Relaxed structures: Pm-3m TbZn(110) on Pmc21 AlGaN2(100) [wurtzite (11-20)]

3 cells of TbZn(110) on 2 of AlGaN2(100), with [1-10] along [001]; the film is strained by +2.2% and +1.5% in the plane and −1.3% along its normal. The learned potential PET-MAD placed the film on the substrate, for up to three pairs of terminations. DFT then relaxed up to 6 Å on each side of the interface, with the rest of the substrate held and the rest of the film rigid, and the same atoms of each slab alone.

The interface (24 Al, 24 Ga, 48 N, 15 Tb and 15 Zn atoms), relaxed in r2SCAN+rVV10:
126
Lattice="5.0877 0 0 0 10.8702 0 0 0 43.2" pbc="T T F"
N 3.234 1.844 6.989
N 0.689 3.591 6.989
N 3.234 7.279 6.989
N 0.689 9.027 6.989
Al 4.994 1.993 7.2
Al 2.449 3.441 7.204
Al 4.994 7.428 7.2
Al 2.449 8.876 7.204
Ga 2.554 0.9 8.505
Ga 0.01 4.534 8.506
Ga 2.554 6.335 8.505
Ga 0.01 9.969 8.506
N 0.597 0.937 8.557
N 3.14 4.497 8.559
N 0.597 6.372 8.557
N 3.14 9.932 8.559
Al 0.003 1.819 10.147
N 3.195 1.842 10.123
N 0.65 3.593 10.123
Al 2.546 3.615 10.148
Al 0.003 7.254 10.147
N 3.195 7.277 10.123
N 0.65 9.028 10.123
Al 2.546 9.05 10.148
N 0.588 0.94 11.7
Ga 2.547 0.913 11.697
Ga 0.003 4.521 11.697
N 3.132 4.494 11.701
Ga 2.547 6.348 11.697
N 0.588 6.375 11.7
N 3.132 9.929 11.701
Ga 0.003 9.956 11.697
Al 0 1.816 13.266
N 3.199 1.854 13.266
N 0.655 3.581 13.266
Al 2.544 3.619 13.266
Al 0 7.251 13.266
N 3.199 7.289 13.266
N 0.655 9.017 13.266
Al 2.544 9.054 13.266
N 0.58 0.944 14.836
Ga 2.542 0.915 14.836
N 3.124 4.491 14.836
Ga 5.086 4.52 14.836
N 0.58 6.379 14.836
Ga 2.542 6.35 14.836
N 3.124 9.926 14.836
Ga 5.086 9.955 14.836
Al 0 1.816 16.407
N 3.199 1.854 16.407
N 0.655 3.581 16.407
Al 2.544 3.619 16.407
Al 0 7.251 16.407
N 3.199 7.289 16.407
N 0.655 9.017 16.407
Al 2.544 9.054 16.407
N 0.58 0.944 17.978
Ga 2.542 0.915 17.978
N 3.124 4.491 17.978
Ga 5.086 4.52 17.978
N 0.58 6.379 17.978
Ga 2.542 6.35 17.978
N 3.124 9.926 17.978
Ga 5.086 9.955 17.978
N 3.194 1.847 19.538
Al 2.535 3.619 19.525
Al 5.084 1.812 19.551
N 0.646 3.58 19.551
N 3.194 7.291 19.551
Al 5.084 7.253 19.553
N 0.648 9.022 19.56
Al 2.541 9.052 19.56
N 0.585 0.919 21.122
Ga 2.534 0.878 21.077
N 3.118 4.526 21.058
Ga 5.069 4.533 21.113
N 0.576 6.39 21.132
Ga 2.534 6.376 21.128
Ga 5.073 9.938 21.138
N 3.114 9.904 21.159
N 3.226 1.874 22.568
Al 2.515 3.618 22.572
Al 0.025 1.809 22.69
N 0.639 3.57 22.668
Al 0.004 7.231 22.732
N 3.202 7.316 22.721
N 0.629 9.02 22.739
Al 2.522 9.088 22.786
N 3.093 4.44 24.089
Ga 2.674 1.133 24.203
Ga 2.62 6.276 24.239
N 0.595 0.981 24.332
Ga 4.996 4.441 24.305
N 0.608 6.312 24.267
Ga 5.027 9.954 24.302
N 3.039 10.046 24.362
Zn 4.575 2.096 25.834
Tb 2.204 3.801 26.048
Tb 0.991 7.523 26.139
Zn 3.751 9.19 26.33
Tb 1.586 0.172 26.428
Zn 3.49 6.428 26.675
Tb 4.396 4.253 28.671
Tb 4.255 0.647 28.84
Zn 1.778 2.37 28.831
Zn 1.834 5.945 28.765
Zn 1.726 9.569 28.934
Tb 4.231 7.935 28.954
Tb 1.699 0.516 31.304
Zn 4.243 2.327 31.304
Tb 1.699 4.139 31.304
Zn 4.243 5.951 31.304
Tb 1.699 7.762 31.304
Zn 4.243 9.574 31.304
Tb 4.243 0.518 33.768
Zn 1.702 2.328 33.812
Tb 4.243 4.141 33.768
Zn 1.702 5.951 33.812
Tb 4.243 7.765 33.768
Zn 1.702 9.574 33.812
Tb 1.7 0.512 36.221
Zn 4.241 2.326 36.179
Tb 1.7 4.135 36.221
Zn 4.241 5.949 36.179
Tb 1.7 7.759 36.221
Zn 4.241 9.573 36.179

The strained slab of Pm-3m TbZn(110) alone (15 Tb and 15 Zn atoms), relaxed in r2SCAN+rVV10:
30
Lattice="5.0877 0 0 0 10.8702 0 0 0 23.04" pbc="T T F"
Tb 1.647 0.519 6.676
Zn 4.19 2.33 6.683
Tb 1.647 4.142 6.676
Zn 4.19 5.954 6.683
Tb 1.647 7.766 6.676
Zn 4.19 9.577 6.683
Zn 1.648 2.33 9.027
Zn 1.648 5.954 9.027
Zn 1.648 9.577 9.027
Tb 4.191 0.518 9.074
Tb 4.191 4.142 9.074
Tb 4.191 7.765 9.074
Tb 1.646 0.519 11.52
Zn 4.189 2.331 11.52
Tb 1.646 4.142 11.52
Zn 4.189 5.954 11.52
Tb 1.646 7.766 11.52
Zn 4.189 9.577 11.52
Tb 4.19 0.521 13.984
Zn 1.649 2.331 14.027
Tb 4.19 4.145 13.984
Zn 1.649 5.954 14.027
Tb 4.19 7.768 13.984
Zn 1.649 9.578 14.027
Tb 1.647 0.515 16.436
Zn 4.188 2.329 16.395
Tb 1.647 4.138 16.436
Zn 4.188 5.953 16.395
Tb 1.647 7.762 16.436
Zn 4.188 9.576 16.395

The interface (24 Al, 24 Ga, 48 N, 15 Tb and 15 Zn atoms), relaxed in r2SCAN+rVV10:
126
Lattice="5.0877 0 0 0 10.8702 0 0 0 43.2" pbc="T T F"
N 0.616 0.947 6.989
N 3.158 4.485 6.99
N 0.616 6.382 6.989
N 3.158 9.92 6.99
Ga 2.424 0.736 7.169
Ga 4.968 4.695 7.169
Ga 2.424 6.171 7.169
Ga 4.968 10.13 7.169
Al 0.004 1.836 8.497
N 3.204 1.845 8.522
N 0.656 3.588 8.523
Al 2.545 3.597 8.496
Al 0.004 7.271 8.497
N 3.204 7.28 8.522
N 0.656 9.024 8.523
Al 2.545 9.032 8.496
Ga 2.541 0.906 10.123
N 0.579 0.953 10.099
N 3.122 4.481 10.098
Ga 5.083 4.528 10.123
Ga 2.541 6.341 10.123
N 0.579 6.388 10.099
N 3.122 9.916 10.098
Ga 5.083 9.963 10.123
Al 5.086 1.818 11.674
N 3.194 1.85 11.672
N 0.649 3.585 11.673
Al 2.541 3.617 11.674
N 3.194 7.285 11.672
Al 5.086 7.253 11.674
N 0.649 9.02 11.673
Al 2.541 9.052 11.674
N 0.58 0.944 13.242
Ga 2.542 0.915 13.242
N 3.124 4.491 13.242
Ga 5.086 4.52 13.242
N 0.58 6.379 13.242
Ga 2.542 6.35 13.242
N 3.124 9.926 13.242
Ga 5.086 9.955 13.242
Al 0 1.816 14.812
N 3.199 1.854 14.812
N 0.655 3.581 14.812
Al 2.544 3.619 14.812
Al 0 7.251 14.812
N 3.199 7.289 14.812
N 0.655 9.017 14.812
Al 2.544 9.054 14.812
N 0.58 0.944 16.383
Ga 2.542 0.915 16.383
N 3.124 4.491 16.383
Ga 5.086 4.52 16.383
N 0.58 6.379 16.383
Ga 2.542 6.35 16.383
N 3.124 9.926 16.383
Ga 5.086 9.955 16.383
Al 0 1.816 17.954
N 3.199 1.854 17.954
N 0.655 3.581 17.954
Al 2.544 3.619 17.954
Al 0 7.251 17.954
N 3.199 7.289 17.954
N 0.655 9.017 17.954
Al 2.544 9.054 17.954
N 0.583 0.934 19.518
Ga 2.542 0.913 19.534
N 3.125 4.495 19.522
Ga 5.082 4.519 19.508
N 0.585 6.376 19.503
Ga 2.542 6.352 19.529
N 3.125 9.926 19.529
Ga 5.086 9.956 19.536
N 0.647 3.557 21.049
Al 0.002 7.279 21.047
N 3.193 1.834 21.117
Al 5.085 1.791 21.093
Al 2.534 3.604 21.085
N 3.201 7.297 21.101
N 0.648 9.041 21.125
Al 2.54 9.066 21.11
N 0.618 6.351 22.54
N 3.112 4.495 22.647
Ga 5.06 4.524 22.578
N 0.594 0.918 22.675
Ga 2.552 0.92 22.737
Ga 2.57 6.343 22.683
N 3.117 9.921 22.701
Ga 5.078 9.93 22.766
N 0.605 3.657 24.123
Al 0.074 7.139 24.095
Al 0.03 1.921 24.157
Al 2.446 3.627 24.225
Al 2.496 8.996 24.229
N 3.232 1.887 24.289
N 3.248 7.242 24.313
N 0.611 8.923 24.325
Zn 2.015 6.107 25.856
Tb 4.78 4.405 26.104
Tb 3.601 0.671 26.266
Zn 1.3 9.855 26.324
Tb 4.209 7.985 26.514
Zn 0.998 1.779 26.649
Tb 1.897 3.945 28.668
Zn 4.424 2.266 28.807
Zn 4.382 5.82 28.853
Tb 1.753 7.552 28.861
Tb 1.697 0.266 28.977
Zn 4.283 9.508 28.968
Tb 4.272 0.44 31.324
Zn 1.728 2.251 31.324
Tb 4.272 4.063 31.324
Zn 1.728 5.875 31.324
Tb 4.272 7.686 31.324
Zn 1.728 9.498 31.324
Tb 1.728 0.442 33.788
Zn 4.275 2.252 33.831
Tb 1.728 4.065 33.788
Zn 4.275 5.875 33.831
Tb 1.728 7.689 33.788
Zn 4.275 9.498 33.831
Tb 4.273 0.436 36.24
Zn 1.726 2.25 36.199
Tb 4.273 4.059 36.24
Zn 1.726 5.873 36.199
Tb 4.273 7.683 36.24
Zn 1.726 9.496 36.199
